Relaxed structures: Al3Sc on amorphous HfO2

The learned potential PET-MAD made the oxide and the electrode by melting and quenching. DFT then relaxed the atoms toward forces of 0.1 eV/Å.

A periodic stack of oxide and electrode (Al49Hf42O84Sc16), relaxed in r2SCAN:
191
Lattice="10.5 0 0 0 10.5 0 0 0 26.5299" pbc="T T T"
O 9.514 0.149 0.147
O 6.662 0.68 0.161
O 5.971 4.795 0.155
Hf 2.784 1.656 0.326
O 3.889 3.389 0.271
O 1.305 5.841 0.304
Hf 6.076 2.688 0.846
O 8.06 3.281 0.804
O 3.96 8.462 1.038
Hf 5.201 10.092 1.036
O 9.559 5.289 1.132
Hf 5.534 6.721 1.167
O 1.309 8.347 1.156
O 6.685 8.68 1.228
O 3.642 6.009 1.26
O 9.306 8.115 1.388
Hf 10.108 3.402 1.597
O 2.01 0.244 1.662
O 4.491 1.457 1.737
O 1.799 2.85 1.799
Hf 10.405 9.872 1.77
O 7.291 5.946 1.99
Hf 0.237 6.673 2.04
Hf 3.345 4.301 2.275
O 5.345 4.01 2.394
O 10.137 1.46 2.491
O 6.753 1.91 2.826
Hf 7.734 7.961 2.916
O 8.561 9.949 2.866
O 0.632 4.706 3.023
Hf 2.928 8.966 2.985
O 5.037 9.885 3.032
O 5.62 7.288 3.165
O 1.843 7.157 3.264
Hf 1.703 1.435 3.453
Hf 6.949 4.383 3.59
O 8.783 3.428 3.726
O 9.339 6.92 3.731
O 0.837 9.746 3.704
Hf 8.419 1.191 3.829
Hf 4.964 1.252 3.914
O 3.324 2.731 3.882
O 3.636 5.268 4.013
O 3.115 0.217 4.146
O 3.604 8.142 4.76
O 7.317 8.464 4.837
O 0.589 2.166 4.909
Hf 0.095 4.032 4.875
O 7.062 5.86 4.9
O 5.768 3.416 4.966
Hf 2.344 6.595 5.145
O 6.67 0.831 5.157
Hf 5.515 7.395 5.244
O 9.133 0.283 5.486
Hf 3.828 3.893 5.617
O 1.832 4.642 5.676
O 0.57 7.415 5.669
Hf 0.235 9.449 5.704
Hf 8.777 6.824 5.833
O 4.224 1.658 6.115
O 9.5 4.917 6.258
O 4.155 6.013 6.323
O 5.295 9.148 6.504
Hf 7.45 9.814 6.545
O 1.798 10.075 6.617
Sc 6.096 2.188 6.741
O 9.159 8.616 6.709
O 6.939 7.339 7.061
Hf 3.674 10.401 7.105
Sc 9.482 4.291 8.31
Sc 3.735 5.644 8.352
Al 6.423 4.244 8.493
Sc 5.574 8.24 8.522
Al 7.689 6.524 8.569
Al 7.944 1.8 8.874
Al 1.929 3.356 9.048
Al 2.733 8.425 9.176
Al 0.03 1.311 9.27
Al 5.763 0.431 9.37
Al 1.019 6.282 9.365
Al 8.191 9.566 9.445
Al 2.667 0.675 9.774
Al 0.267 9.093 9.966
Sc 4.64 2.927 10.316
Al 5.713 5.792 10.477
Al 7.648 3.819 10.831
Sc 9.124 6.435 10.951
Al 2.787 5.111 11.075
Al 10.457 3.306 11.171
Al 4.17 7.78 11.28
Al 6.473 8.961 11.388
Al 4.505 0.474 12.021
Sc 7.722 1.115 12.046
Al 0.512 0.48 12.054
Sc 1.536 7.736 12.188
Al 9.155 9.032 12.16
Al 2.558 2.608 12.308
Al 7.046 5.694 12.733
Al 5.722 3.062 13.085
Al 8.825 3.797 13.214
Al 0.966 4.897 13.186
Sc 4.181 5.603 13.486
Al 9.739 6.905 13.716
Al 3.801 8.627 13.869
Sc 7.005 8.014 14.191
Al 3.074 0.792 14.406
Al 5.878 0.325 14.474
Sc 0.25 2.024 14.529
Al 8.772 10.33 14.497
Al 1.118 9.457 14.761
Al 2.628 3.474 14.868
Al 6.459 4.901 15.125
Al 7.792 2.401 15.261
Sc 1.721 6.518 15.59
Sc 9.3 4.939 15.815
Al 4.761 7.186 16.021
Al 9.444 7.926 16.132
Al 4.163 4.688 16.491
Al 4.812 1.873 16.576
Al 3.886 9.596 16.63
Al 6.848 9.326 16.707
Al 9.813 10.432 17.021
Al 7.237 6.659 17.142
Al 1.327 3.942 17.208
Sc 1.975 1.095 17.401
Al 1.312 8.733 17.441
Al 9.657 2.501 17.463
Al 7.295 1.126 17.753
Al 0.094 6.366 17.933
Sc 6.795 3.902 17.97
Al 4.817 6.04 18.632
Sc 3.661 3.21 18.958
Al 5.57 8.579 18.967
O 2.549 1.174 19.555
O 10.054 6.292 19.642
O 7.493 4.263 19.815
O 7.011 8.016 20.12
Hf 7.961 6.159 20.157
Hf 0.845 2.177 20.27
O 5.063 9.779 20.359
O 1.551 4.013 20.566
O 9.61 1.857 21.027
O 4.184 2.735 20.994
Hf 5.846 4.039 21.115
Hf 3.757 0.651 21.159
Hf 0.655 5.812 21.336
Hf 6.546 9.073 21.746
O 8.522 9.836 21.746
O 6.739 5.688 21.812
O 9.204 5.678 21.869
O 2.674 5.96 21.894
O 2.64 9.592 22.027
O 1.948 1.797 22.099
O 7.192 2.998 22.205
O 0.656 7.672 22.322
Hf 8.328 1.296 22.419
Hf 2.727 3.794 22.438
O 6.336 0.464 22.517
O 4.916 8 22.784
Hf 2.801 7.697 22.918
O 4.637 4.322 22.962
O 0.775 4.525 22.982
O 7.665 7.89 23.068
Hf 9.613 8.752 23.101
Hf 8.255 4.523 23.178
O 4.034 0.947 23.331
O 0.055 0.09 23.53
Hf 2.22 0.178 23.774
O 9.181 2.695 23.759
Hf 6.148 7.196 24.227
O 6.777 5.171 24.394
O 8.072 0.454 24.478
Hf 5.76 0.694 24.541
O 2.679 3.788 24.543
O 1.955 6.509 24.505
O 2.555 8.891 24.651
O 9.34 5.197 24.853
Hf 4.7 4.339 25.017
Hf 0.883 4.836 25.003
O 9.409 8.453 25.004
Hf 9.927 1.376 25.107
O 6.134 9.178 25.057
O 5.827 2.624 25.186
O 1.488 1.159 25.385
O 4.496 6.536 25.357
O 4.105 0.432 25.914
O 7.228 7.112 26.04
Hf 7.986 9.248 26.103
O 0.102 3.115 26.186
Hf 2.594 7.332 26.299
Hf 7.973 5.253 26.427

A periodic stack of oxide and electrode (Al49Hf42O84Sc16), relaxed in r2SCAN:
191
Lattice="10.5 0 0 0 10.5 0 0 0 26.4105" pbc="T T T"
O 5.576 3.763 0.024
Hf 1.044 4.368 0.032
O 4.933 9.53 0.008
O 6.694 5.853 0.416
O 0.849 9.336 0.4
O 9.432 0.76 0.492
Hf 1.259 0.873 0.461
Hf 4.664 5.847 0.645
O 3.226 7.578 0.642
O 7.523 9.418 0.585
O 9.514 7.582 0.74
Hf 7.764 4.142 0.868
Hf 3.967 2.856 1.023
O 5.615 1.287 1.172
Hf 1.102 7.41 1.163
Hf 7.551 7.489 1.233
O 1.931 3.073 1.516
O 9.715 3.408 1.762
O 0.9 5.519 1.825
O 2.675 10.424 1.837
Hf 4.196 9.168 1.941
O 5.572 7.454 2.131
O 4.394 4.647 2.187
O 0.617 0.978 2.437
Hf 9.197 1.501 2.417
O 7.453 2.745 2.441
O 7.667 5.402 2.573
O 4.174 2.283 2.974
O 0.401 8.241 3.074
Hf 0.81 3.875 3.2
O 7.81 0.304 3.264
Hf 5.992 1.459 3.258
O 8.078 7.962 3.314
O 2.913 8.308 3.376
O 4.995 10.116 3.475
Hf 1.392 10.053 3.629
O 2.266 5.232 3.945
Hf 3.909 4.005 4.106
Hf 6.351 6.848 4.131
O 9.723 2.615 4.152
Hf 8.122 4.086 4.201
O 9.964 5.091 4.186
Hf 9.753 7.061 4.302
O 2.1 2.842 4.439
O 6.027 3.35 4.448
O 10.202 0.075 4.708
O 4.624 5.98 4.662
Hf 2.774 6.962 4.805
Hf 7.969 9.634 4.955
O 2.719 0.204 5.084
O 7.659 5.82 5.129
O 6.245 8.545 5.199
O 6.238 0.785 5.28
O 0.927 7.088 5.584
Hf 4.628 9.932 5.662
O 9.102 8.149 5.831
O 7.983 2.933 5.976
Hf 9.612 1.687 6.057
O 4.079 3.375 6.054
O 3.629 8.206 6.135
Hf 2.584 1.975 6.248
Hf 5.939 2.527 6.395
O 8.365 0.183 6.599
O 0.736 2.603 6.772
O 4.409 1.076 6.96
Sc 10.467 7.542 7.375
Al 3.372 8.359 7.939
Al 1.193 10.025 8.36
Sc 8.725 10.16 8.501
Al 6.002 8.946 8.666
Sc 0.668 2.378 8.85
Sc 3.919 0.607 8.999
Al 5.932 3.858 8.958
Al 5.249 6.428 9.163
Al 8.322 2.538 9.298
Al 9.656 5.164 9.34
Al 2.307 6.49 9.355
Al 8.018 7.222 9.395
Al 3.219 3.623 9.494
Al 10.483 8.161 10.275
Al 6.587 0.54 10.412
Al 4.162 8.427 10.601
Al 10.108 0.638 10.92
Al 1.199 4.735 10.934
Al 7.182 4.873 10.961
Al 2.008 9.964 11.041
Al 5.125 2.696 11.262
Al 8.149 9.094 11.364
Sc 4.03 5.51 11.678
Sc 2.174 2.214 11.903
Al 9.634 3.293 11.852
Al 1.78 7.28 12.241
Sc 9.192 6.326 12.473
Al 8.227 0.84 12.898
Al 4.76 8.145 13.062
Sc 5.33 0.505 13.162
Sc 10.484 9.363 13.244
Al 1.699 4.585 13.465
Al 6.286 6.096 13.557
Al 4.197 3.394 13.731
Sc 7.153 3.38 13.693
Al 7.551 8.662 13.94
Al 0.076 1.739 14.03
Al 2.825 1.217 14.451
Al 3.39 6.419 14.486
Al 9.792 4.187 14.786
Al 0.509 6.709 14.794
Al 3.675 9.208 15.21
Sc 8.156 6.306 15.741
Sc 8.232 0.742 15.794
Al 5.347 2.124 15.853
Al 5.378 4.957 15.871
Al 1.089 10.275 15.854
Al 9.415 8.781 15.97
Al 6.175 8.782 16.297
Sc 2.066 4.548 16.353
Al 7.675 3.517 16.714
Al 0.001 2.429 16.811
Al 2.815 1.808 17.129
Al 3.704 6.901 17.188
Al 9.952 4.962 17.547
Sc 0.824 7.556 17.706
Al 3.015 9.714 17.787
Al 6.391 6.523 17.919
Al 5.789 0.457 17.999
Al 10.473 0.11 18.174
Sc 4.741 3.656 18.544
Al 8.078 1.679 18.624
Sc 8.143 8.941 18.583
Al 5.099 8.571 19.037
Hf 1.778 5.196 19.732
O 0.876 0.58 19.756
O 3.759 5.138 19.819
O 0.759 7.065 19.75
O 4.03 2.242 19.889
O 8.023 2.161 20.356
O 6.068 3.896 20.401
O 1.441 3.328 20.516
O 8.889 8.627 20.516
Hf 0.562 9.126 20.457
Hf 5.435 5.895 20.618
Hf 2.34 1.547 20.757
Hf 5.819 1.762 20.805
O 4.825 8.019 20.773
O 9.787 4.728 20.907
Hf 9.389 6.699 21.443
Hf 7.973 3.783 21.538
O 7.383 5.83 21.516
O 2.337 9.706 21.549
O 6.432 10.369 21.7
O 2.072 5.369 21.97
O 4.149 1.091 22.073
O 0.424 7.848 22.088
Hf 4.435 9.527 22.051
O 10.156 10.255 22.211
Hf 0.648 3.931 22.45
Hf 8.224 9.723 22.365
O 6.666 2.619 22.595
O 4.852 5.961 22.578
O 1.773 2.074 22.71
O 8.023 7.843 22.803
O 9.397 2.893 23.039
O 9.821 5.66 23.174
Hf 1.115 9.253 23.416
O 5.326 8.626 23.633
Hf 3.088 5.529 23.716
Hf 6.483 6.75 23.681
O 4.145 3.582 23.869
O 2.474 7.528 23.934
Hf 3.341 1.692 23.981
O 3.064 10.045 24.045
O 7.156 4.936 24.12
O 1.48 4.356 24.266
Hf 6.084 3.285 24.421
O 8.181 10.494 24.442
O 10.199 8.296 24.497
O 5.324 1.289 24.628
Hf 9.428 1.792 24.726
O 0.37 0.251 24.809
Hf 9.496 6.405 24.958
O 4.767 6.546 25.049
Hf 3.882 8.42 25.079
O 7.753 7.452 25.308
O 7.644 2.378 25.669
O 0.4 2.538 25.801
O 0.877 6.38 25.845
Hf 6.451 0.412 26.023
O 2.981 1.64 25.993
Hf 9.403 9.385 25.964
O 9.287 4.761 26.094
O 3.129 4.704 26.271

A periodic stack of oxide and electrode (Al49Hf42O84Sc16), relaxed in r2SCAN:
191
Lattice="10.5 0 0 0 10.5 0 0 0 26.1005" pbc="T T T"
Hf 5.707 1.751 0.088
Hf 8.404 4.701 0.066
Hf 8.881 8.936 0.234
Hf 5.828 6.733 0.334
O 1.986 0.111 0.595
O 4.561 0.214 0.798
O 1.475 5.015 0.921
O 7.049 8.531 0.941
O 10.014 7.429 1.022
O 2.15 7.836 1.042
O 5.017 3.196 1.221
O 7.067 0.916 1.318
O 4.594 8.182 1.407
O 7.058 5.459 1.543
O 4.01 5.605 1.474
O 9.508 4.6 1.682
O 0.034 1.956 1.785
O 2.649 2.847 1.8
O 9.547 9.807 1.896
Hf 5.901 9.741 2.263
Hf 0.789 3.823 2.425
Hf 2.663 0.775 2.454
Hf 8.641 1.255 2.641
Hf 0.181 8.184 2.81
Hf 4.213 3.916 2.934
Hf 3.652 7.1 2.921
O 7.749 2.987 3.1
O 1.56 9.755 3.198
Hf 8.171 4.985 3.265
O 4.284 0.097 3.356
O 1.615 6.836 3.428
O 9.236 6.815 3.456
O 7.388 10.389 3.635
O 5.317 8.333 3.703
O 2.314 4.335 3.849
O 4.841 5.587 3.821
O 1.786 1.664 4.081
O 9.992 4.076 4.145
O 9.515 1.158 4.583
O 4.482 2.742 4.561
O 10.081 8.925 4.67
O 7.245 6.057 4.873
O 3.436 7.314 5.041
Hf 0.889 10.466 5.096
Hf 1.839 5.966 5.333
Hf 4.454 9.345 5.268
Hf 8.781 7.34 5.389
Hf 7.865 0.258 5.62
Hf 2.607 2.838 5.564
O 5.803 0.378 5.75
O 2.667 9.99 5.768
Hf 9.911 2.955 5.87
Hf 5.254 6.071 5.867
O 0.006 6.527 5.969
O 3.476 4.883 6.12
O 7.78 2.31 6.198
Hf 5.638 2.381 6.271
O 1.169 4.095 6.252
O 7.891 8.906 6.285
O 0.859 1.56 6.493
O 6.107 4.304 6.516
O 5.318 8.06 6.575
O 3.763 2.461 7.238
Sc 7.697 3.934 7.846
Sc 10.185 6.251 7.972
Al 8.727 9.149 8.045
Sc 2.628 4.458 8.067
Al 2.286 7.294 8.368
Sc 5.134 8.402 8.546
Sc 0.206 0.836 8.591
Al 10.353 3.633 8.846
Al 7.207 0.773 8.944
Al 7.541 6.803 8.88
Al 5.065 5.658 9.02
Sc 4.357 1.728 9.168
Al 2.726 9.799 9.182
Al 0.257 8.546 9.882
Al 1.827 2.608 10.272
Al 6.312 3.691 10.444
Al 8.843 5.162 10.442
Al 8.679 2.413 10.522
Al 1.077 5.583 10.537
Al 7.103 9.065 10.59
Al 3.648 4.377 10.805
Al 3.188 7.259 10.812
Al 4.481 9.706 11.413
Al 1.744 0.234 11.538
Sc 5.805 6.554 11.62
Al 6.483 1.085 11.67
Sc 9.378 10.276 11.835
Al 8.534 7.429 12.206
Sc 0.145 2.848 12.546
Al 0.955 7.976 12.48
Al 3.001 2.303 12.893
Al 5.123 3.897 12.886
Sc 7.813 4.58 12.956
Sc 2.503 5.404 13.45
Al 3.805 7.894 13.42
Sc 6.488 9.259 13.727
Al 10.174 6.063 13.833
Al 8.225 1.417 13.904
Al 0.642 0.41 14.127
Al 5.412 1.522 14.195
Al 3.376 10.347 14.179
Al 5.471 6.047 14.478
Al 9.295 8.751 14.493
Al 9.412 3.713 14.977
Al 1.444 2.892 15.19
Al 6.756 3.568 15.417
Al 3.982 3.779 15.356
Sc 1.491 8.333 15.361
Sc 8.083 6.125 16.031
Al 0.736 5.606 16.292
Al 5.438 10.247 16.32
Al 3.244 6.349 16.55
Al 7.767 1.293 16.669
Al 10.151 10.22 16.734
Al 5.626 7.586 16.802
Al 7.788 9.029 16.809
Al 1.917 0.962 17.197
Al 4.93 2.129 17.284
Al 9.94 3.712 17.502
Al 9.998 7.648 17.528
Al 3.46 8.956 17.503
Al 5.309 5.007 17.566
Sc 2.506 3.724 17.886
Al 7.343 3.471 18.29
O 1.558 0.923 19.117
Sc 9.564 1.295 19.107
Hf 7.197 6.591 19.235
O 0.109 7.68 19.221
O 3.259 8.996 19.372
Hf 1.222 9.363 19.55
O 4.973 0.491 19.808
O 3.123 3.49 19.838
Hf 3.289 1.539 20.089
O 7.206 8.442 20.106
O 7.902 0.671 20.171
O 7.196 3.359 20.154
O 5.256 6.859 20.216
O 8.77 5.679 20.275
Hf 5.161 8.933 20.328
Hf 3.93 5.303 20.449
O 9.948 2.629 20.645
O 10.217 10.303 20.647
O 2.12 5.917 20.658
Hf 6.336 1.618 20.947
Hf 0.269 6.603 20.918
O 1.393 8.332 21.434
Hf 8.614 4.015 21.508
Hf 8.339 9.523 21.475
O 2.21 0.49 21.646
O 6.321 10.195 21.834
O 4.363 1.944 21.886
O 9.388 7.811 21.904
Hf 0.2 1.355 22.036
O 4.692 4.726 22.172
O 4.224 8.775 22.188
O 10.239 5.325 22.469
O 1.607 2.925 22.586
O 7.011 2.608 22.671
O 8.985 0.446 22.819
Hf 2.37 9.256 22.878
O 7.543 5.174 22.964
O 9.554 2.898 23.062
O 7.412 8.44 23.377
Hf 3.051 1.798 23.473
Hf 5.833 4.203 23.622
Hf 8.729 6.841 23.588
Hf 5.696 9.468 23.663
O 1.161 0.604 23.911
Hf 0.576 4.049 24.018
O 3.737 10.419 24.176
Hf 8.309 1.726 24.258
O 6.544 0.584 24.607
O 4.469 2.788 24.639
O 2.089 5.356 24.644
O 2.13 8.226 24.59
O 9.93 8.043 24.741
O 9.889 5.501 24.992
O 5.011 8.176 25.06
O 1.933 2.763 25.185
O 4.997 5.288 25.184
O 7.157 3.215 25.345
O 7.537 6.43 25.334
O 9.79 2.938 25.427
O 9.291 0.349 25.527
Hf 0.976 6.854 25.763
Hf 0.56 1.296 25.901
Hf 3.365 9.101 26.043
Hf 3.242 4.301 26.05
